Relaxed point defects in CaCu2S2 (P-3m1)

Each is one defect in a periodic cell, named by the atoms that it adds and removes. Nearby atoms may have rearranged, and its site needn't be the most stable one. Unless it was free, the lattice is the bulk crystal's, which may come from another functional.

One Cu vacancy (Ca12Cu23S24, charge -1), relaxed in r2SCAN:
59
Lattice="7.7885 0 -6.5069 -3.8943 6.7451 -6.5069 3.8943 6.7451 6.5069" pbc="T T T"
Ca 3.888 6.779 -12.95
Cu 1.999 7.9 -9.013
Cu 5.792 7.93 -8.997
Cu 3.899 4.5 -8.929
S 1.948 5.616 -8.197
S 5.848 5.627 -8.195
S 3.886 9.001 -8.226
Ca 1.957 3.378 -6.504
Ca 0.015 6.751 -6.506
Ca 3.901 6.772 -6.541
Ca 7.775 6.764 -6.507
Ca 5.818 10.116 -6.539
Ca 5.871 3.367 -6.445
S 5.787 1.095 -4.85
S 0.01 4.486 -4.822
S 3.887 4.512 -4.826
S 7.787 4.556 -4.84
S -1.9 7.844 -4.839
S 1.964 7.87 -4.825
S 5.832 7.889 -4.826
S 3.882 11.229 -4.825
S 7.782 11.232 -4.824
Cu 3.901 2.247 -4.081
Cu -1.949 5.631 -4.079
Cu 1.947 5.623 -4.073
Cu 5.844 5.622 -4.086
Cu -0.004 8.989 -4.087
Cu 3.894 8.993 -4.069
Cu 7.785 8.991 -4.072
Cu 5.839 12.37 -4.089
Cu 7.775 4.448 -2.489
Cu 1.948 1.127 -2.421
Cu 0 4.496 -2.422
Cu 3.893 4.493 -2.423
Cu 1.949 7.867 -2.428
Cu 5.842 7.871 -2.428
Cu 9.733 7.869 -2.422
Cu 0 11.245 -2.425
Cu 3.895 11.246 -2.427
S -0.003 2.246 -1.67
S 3.89 2.244 -1.686
S 1.946 5.615 -1.673
S 5.828 5.626 -1.688
S 9.736 5.626 -1.684
S 0.011 9 -1.688
S 3.894 8.994 -1.673
S 7.791 8.996 -1.672
S 1.942 12.369 -1.673
Ca 5.853 3.358 -0.032
Ca 3.894 6.737 0.004
Ca 7.775 6.731 -0.001
Ca 1.937 10.128 0.004
Ca 1.922 3.35 0.064
S 3.909 4.502 1.682
S 1.951 7.887 1.684
S 5.826 7.869 1.686
Cu 1.941 5.612 2.429
Cu 5.844 5.62 2.435
Cu 3.894 8.992 2.44
